Relaxed structures: C2/m As2Te3(001) on R-3m Bi2Se3(0001)

2 cells of As2Te3(001) on 4 of Bi2Se3(0001), with [010] along [1-210]; the film is strained by +3.1% and −1.9% in the plane and −1.5% along its normal. The learned potential PET-MAD placed the film on the substrate, for up to three pairs of terminations. DFT then relaxed up to 6 Å on each side of the interface, with the rest of the substrate held and the rest of the film rigid, and the same atoms of each slab alone.

The strained slab of C2/m As2Te3(001) alone (24 As and 36 Te atoms), relaxed in r2SCAN+rVV10:
60
Lattice="4.1476 0 0 0 14.3676 0 0 0 43.2" pbc="T T F"
As 2.091 4.741 7.613
As 0.018 11.925 7.614
Te 0.02 0.025 8.393
Te 2.093 7.209 8.393
Te 0.017 3.743 9.095
Te 2.092 10.928 9.095
As 0.015 6.478 10.331
As 2.09 13.662 10.331
Te 2.089 1.768 11.453
Te 0.015 8.951 11.453
Te 2.091 5.497 12.03
Te 0.018 12.681 12.031
As 0.008 0.808 13.156
As 2.082 7.992 13.156
Te 0.015 3.486 14.606
Te 2.089 10.669 14.606
Te 0.018 7.146 15.062
Te 2.092 14.329 15.062
As 2.082 2.398 16.053
As 0.009 9.582 16.053
As 2.077 5.707 17.303
As 0.003 12.891 17.303
Te 0.011 0.955 18.318
Te 2.085 8.139 18.318
Te 0.007 4.618 18.751
Te 2.08 11.802 18.751
As 2.077 0.102 20.207
As 0.003 7.286 20.207
Te 2.09 2.614 21.308
Te 0.016 9.798 21.308
Te 2.084 6.278 21.897
Te 0.01 13.461 21.897
As 0.008 1.602 22.993
As 2.082 8.786 22.993
Te 0.015 4.28 24.442
Te 2.089 11.463 24.442
Te 2.092 0.756 24.898
Te 0.018 7.94 24.898
As 2.082 3.192 25.889
As 0.009 10.376 25.889
As 2.077 6.501 27.139
As 0.003 13.685 27.139
Te 0.011 1.749 28.154
Te 2.085 8.933 28.154
Te 0.007 5.412 28.587
Te 2.08 12.596 28.587
As 2.077 0.896 30.043
As 0.003 8.08 30.043
Te 2.083 3.411 31.134
Te 0.009 10.595 31.134
Te 2.083 7.132 31.771
Te 0.009 14.316 31.771
As 0 2.455 32.867
As 2.073 9.638 32.867
Te 0.019 5.188 34.181
Te 2.093 12.372 34.181
Te 2.092 1.707 34.811
Te 0.018 8.891 34.811
As 2.09 4.178 35.605
As 0.016 11.362 35.605
